Relaxed structures from a DFT study of the aqueous oxidation of the Si-Si bond of SiH2(OH)-Si(SiH3)3 (a cluster model of silicon) by HO2⁻; 3 further explicit waters, multistep oxidation

They can include metastable forms and fragments. Learned potentials proposed many of the starting structures.

The reactants' complex (19 H, 6 O and 5 Si atoms, charge -1, singlet), relaxed in B3LYP-D4 in a continuum of water:
30
pbc="F F F"
O 1.221 1.23 0.841
Si 1.532 0.758 -0.672
Si -0.224 -0.461 -1.673
Si -2.119 0.874 -2.015
Si 0.473 -1.241 -3.771
Si -0.869 -2.328 -0.411
O 1.734 -1.456 2.494
O 2.255 -0.136 2.77
O -0.749 -1.08 3.498
O 1.608 3.764 1.566
O -1.124 1.157 2.024
H 0.818 -1.407 2.884
H 1.805 1.913 -1.586
H 2.743 -0.12 -0.754
H -3.201 0.118 -2.702
H -2.662 1.363 -0.717
H -1.787 2.062 -2.847
H -0.62 -1.977 -4.463
H 1.632 -2.164 -3.637
H 0.888 -0.111 -4.647
H 0.316 -3.129 -0.001
H -1.606 -1.926 0.815
H -1.763 -3.212 -1.208
H 1.876 0.415 1.999
H -0.97 -0.274 2.958
H -1.344 -1.77 3.168
H 0.759 4.043 1.939
H 1.46 2.816 1.285
H -1.822 1.091 1.355
H -0.26 1.19 1.508

The products' complex (19 H, 6 O and 5 Si atoms, charge -1, singlet), relaxed in B3LYP-D4 in a continuum of water:
30
pbc="F F F"
O 0.661 1.727 0.253
Si -0.639 1.717 1.181
Si -1.488 -1.26 0.738
Si -0.282 -2.979 1.793
Si -3.793 -1.704 0.866
Si -0.873 -1.204 -1.535
O -1.171 0.174 1.508
O 2.72 3.432 0.488
O 2.594 -0.072 0.367
O 3.256 0.907 -2.196
O 0.81 2.311 -2.302
H 1.814 0.561 0.374
H -1.785 2.43 0.542
H -0.406 2.314 2.526
H -0.615 -4.286 1.163
H 1.181 -2.748 1.651
H -0.604 -3.057 3.244
H -4.089 -3.019 0.237
H -4.25 -1.745 2.282
H -4.577 -0.656 0.157
H -1.405 0.017 -2.2
H 0.6 -1.236 -1.723
H -1.456 -2.395 -2.212
H 1.94 2.814 0.424
H 3.341 3.101 -0.178
H 2.203 -0.957 0.328
H 2.421 1.402 -2.348
H 3.11 0.489 -1.318
H 0.113 1.835 -2.777
H 0.668 2.086 -1.331

An intermediate (19 H, 6 O and 5 Si atoms, charge -1, singlet), relaxed in B3LYP-D4 in a continuum of water:
30
pbc="F F F"
O 2.155 -1.147 0.948
Si 1.458 0.509 0.971
Si -0.788 -0.195 0.58
Si -0.986 -2.332 -0.369
Si -2.254 1.125 -0.686
Si -1.831 -0.461 2.663
O 1.03 2.319 0.785
O -0.018 2.756 1.69
O 2.501 -1.75 -1.64
O 0.985 0.14 -2.971
O 0.771 2.77 -1.942
H 1.762 -1.788 1.559
H 1.715 0.726 2.431
H 2.43 0.879 -0.099
H -2.398 -2.808 -0.302
H -0.593 -2.353 -1.805
H -0.151 -3.342 0.338
H -3.654 0.658 -0.472
H -1.979 0.999 -2.144
H -2.211 2.568 -0.334
H -2.064 0.842 3.346
H -0.987 -1.288 3.573
H -3.151 -1.144 2.553
H 0.863 1.851 -2.277
H 2.186 -2.646 -1.832
H 2.369 -1.627 -0.66
H 1.509 -0.542 -2.482
H 0.085 -0.217 -3
H 0.796 2.675 -0.962
H 0.451 2.824 2.542
